Relaxed structures: Pm-3m BaZrO3(100) on Fm-3m GeTe(100)

1 cell of BaZrO3(100) on 1 of GeTe(100), with [001] along [011]; the film is strained by +0.2% and +0.2% in the plane and +0.1% along its normal. The learned potential PET-MAD placed the film on the substrate, for up to three pairs of terminations. DFT then relaxed up to 6 Å on each side of the interface, with the rest of the substrate held and the rest of the film rigid, and the same atoms of each slab alone.

The strained slab of Pm-3m BaZrO3(100) alone (5 Ba, 15 O and 5 Zr atoms), relaxed in r2SCAN+rVV10:
25
Lattice="4.2036 0 0 0 4.2036 0 0 0 32" pbc="T T F"
Zr 2.08 2.083 6.642
O 4.185 2.08 6.614
O 2.084 4.183 6.615
Ba 4.183 4.185 8.544
O 2.083 2.082 8.621
Zr 2.08 2.084 10.739
O 4.183 2.08 10.729
O 2.082 4.185 10.731
O 2.081 2.084 12.812
Ba 4.183 4.186 12.812
Zr 2.081 2.084 14.912
O 4.183 2.084 14.912
O 2.081 4.186 14.912
O 2.081 2.084 17.011
Ba 4.183 4.186 17.011
Zr 2.081 2.084 19.111
O 4.183 2.084 19.111
O 2.081 4.186 19.111
O 2.08 2.083 21.197
Ba 4.183 4.186 21.173
Zr 2.083 2.084 23.347
O 4.182 2.078 23.321
O 2.079 4.184 23.321
Ba 4.191 4.189 25.232
O 2.07 2.078 25.386

The interface (5 Ba, 8 Ge, 15 O, 8 Te and 5 Zr atoms), relaxed in r2SCAN+rVV10:
41
Lattice="4.2036 0 0 0 4.2036 0 0 0 56" pbc="T T F"
Te 0.001 4.084 6.689
Ge 2.103 2.269 6.861
Ge 4.2 0.091 9.523
Te 2.103 2.001 9.643
Te 0 0 12.665
Ge 2.102 2.102 12.665
Ge 0 0 15.638
Te 2.102 2.102 15.638
Te 0 0 18.61
Ge 2.102 2.102 18.61
Ge 0 0 21.582
Te 2.102 2.102 21.582
Ge 2.104 2.285 24.628
Te 0.001 0.006 24.651
Te 2.106 2.087 27.436
Ge 0.006 0.313 27.504
O 0.015 1.228 30.479
Ba 2.118 3.526 30.641
Zr 0.016 1.354 32.53
O 2.118 1.354 32.564
O 0.016 3.436 32.569
O 0.016 1.317 34.663
Ba 2.118 3.443 34.692
Zr 0.016 1.33 36.753
O 2.118 1.33 36.753
O 0.016 3.432 36.753
O 0.016 1.33 38.853
Ba 2.118 3.432 38.853
Zr 0.016 1.33 40.953
O 2.118 1.33 40.953
O 0.016 3.432 40.953
O 0.016 1.33 43.052
Ba 2.118 3.432 43.052
Zr 0.013 1.328 45.124
O 2.119 1.328 45.134
O 0.02 3.431 45.132
O 0.019 1.328 47.243
Ba 2.115 3.43 47.321
Zr 0.012 1.329 49.223
O 2.122 1.326 49.249
O 0.021 3.429 49.249

The strained slab of Pm-3m BaZrO3(100) alone (5 Ba, 15 O and 5 Zr atoms), relaxed in r2SCAN+rVV10:
25
Lattice="4.2036 0 0 0 4.2036 0 0 0 32" pbc="T T F"
O 0.023 1.359 6.618
Ba 2.122 3.455 6.769
Zr 0.021 1.355 8.655
O 2.123 1.359 8.686
O 0.023 3.458 8.685
O 0.021 1.357 10.8
Ba 2.122 3.456 10.83
Zr 0.02 1.356 12.889
O 2.122 1.356 12.889
O 0.02 3.458 12.889
O 0.02 1.356 14.988
Ba 2.122 3.458 14.988
Zr 0.02 1.356 17.088
O 2.122 1.356 17.088
O 0.02 3.458 17.088
O 0.02 1.356 19.188
Ba 2.122 3.458 19.188
Zr 0.017 1.354 21.26
O 2.123 1.354 21.269
O 0.024 3.457 21.268
O 0.024 1.354 23.378
Ba 2.119 3.456 23.456
Zr 0.016 1.355 25.358
O 2.126 1.352 25.385
O 0.025 3.455 25.384
